Relaxed structures: AgMg(110) on BeO(10−10) (wurtzite structure)

The metal film is strained to fit the substrate, and the learned potential PET-MAD placed it. DFT then relaxed the substrate's upper half and the film's two nearest planes, with the rest of the film rigid.

The substrate's slab alone (40 Be and 40 O atoms), relaxed in r2SCAN+rVV10:
80
Lattice="0 4.3624 0 -13.4334 0 0 0 0 28.0531" pbc="T T F"
O -10.748 2.053 5.5
O -8.061 2.053 5.5
O -5.374 2.053 5.5
O -2.688 2.053 5.5
O -0.001 2.053 5.5
Be -10.747 3.52 5.75
Be -8.06 3.52 5.75
Be -5.374 3.52 5.75
Be -2.687 3.52 5.75
Be -0.001 3.52 5.75
Be -12.091 1.495 6.079
Be -9.404 1.495 6.079
Be -6.717 1.495 6.079
Be -4.031 1.495 6.079
Be -1.344 1.495 6.079
O -12.091 4.211 6.15
O -9.404 4.211 6.15
O -6.718 4.211 6.15
O -4.031 4.211 6.15
O -1.344 4.211 6.15
Be -12.091 0.046 7.84
Be -9.404 0.046 7.84
Be -6.717 0.046 7.84
Be -4.03 0.046 7.84
Be -1.344 0.046 7.84
O -12.09 1.653 7.819
O -9.403 1.653 7.819
O -6.717 1.653 7.819
O -4.03 1.653 7.819
O -1.343 1.653 7.819
Be -10.747 2.186 8.544
Be -8.06 2.186 8.544
Be -5.373 2.186 8.544
Be -2.687 2.186 8.544
Be 0 2.186 8.544
O -10.747 3.834 8.544
O -8.06 3.834 8.544
O -5.373 3.834 8.544
O -2.687 3.834 8.544
O 0 3.834 8.544
Be -10.749 0.004 10.136
Be -8.063 0.004 10.136
Be -5.376 0.004 10.136
Be -2.689 0.004 10.136
Be -0.003 0.004 10.136
O -10.749 1.651 10.136
O -8.063 1.651 10.136
O -5.376 1.651 10.136
O -2.689 1.651 10.136
O -0.003 1.651 10.136
Be -12.093 2.225 10.828
Be -9.406 2.225 10.828
Be -6.72 2.225 10.828
Be -4.033 2.225 10.828
Be -1.346 2.225 10.828
O -12.093 3.831 10.845
O -9.406 3.831 10.845
O -6.719 3.831 10.845
O -4.033 3.831 10.845
O -1.346 3.831 10.845
O -12.094 2.026 12.523
O -9.407 2.026 12.523
O -6.72 2.026 12.523
O -4.034 2.026 12.523
O -1.347 2.026 12.523
Be -12.094 3.671 12.6
Be -9.407 3.671 12.6
Be -6.72 3.671 12.6
Be -4.034 3.671 12.6
Be -1.347 3.671 12.6
Be -10.751 1.335 12.916
Be -8.064 1.335 12.916
Be -5.377 1.335 12.916
Be -2.691 1.335 12.916
Be -0.004 1.335 12.916
O -10.751 4.232 13.167
O -8.064 4.232 13.167
O -5.377 4.232 13.167
O -2.691 4.232 13.167
O -0.004 4.232 13.167

The strained film alone (16 Ag and 16 Mg atoms), relaxed in r2SCAN+rVV10:
32
Lattice="0 4.3624 0 -13.4334 0 0 0 0 28.0531" pbc="T T F"
Mg -12.049 0.746 15.036
Mg -8.691 0.746 15.036
Mg -5.333 0.746 15.036
Mg -1.974 0.746 15.036
Ag -10.37 2.927 15.428
Ag -7.012 2.927 15.428
Ag -3.654 2.927 15.428
Ag -0.295 2.927 15.428
Ag -10.373 0.744 17.503
Ag -7.015 0.744 17.503
Ag -3.657 0.744 17.503
Ag -0.298 0.744 17.503
Mg -12.051 2.925 17.639
Mg -8.693 2.925 17.639
Mg -5.334 2.925 17.639
Mg -1.976 2.925 17.639
Mg -12.052 0.744 19.916
Mg -8.694 0.744 19.916
Mg -5.336 0.744 19.916
Mg -1.977 0.744 19.916
Ag -10.373 2.926 19.916
Ag -7.015 2.926 19.916
Ag -3.656 2.926 19.916
Ag -0.298 2.926 19.916
Ag -10.373 0.744 22.241
Ag -7.015 0.744 22.241
Ag -3.656 0.744 22.241
Ag -0.298 0.744 22.241
Mg -12.052 2.926 22.241
Mg -8.694 2.926 22.241
Mg -5.336 2.926 22.241
Mg -1.977 2.926 22.241
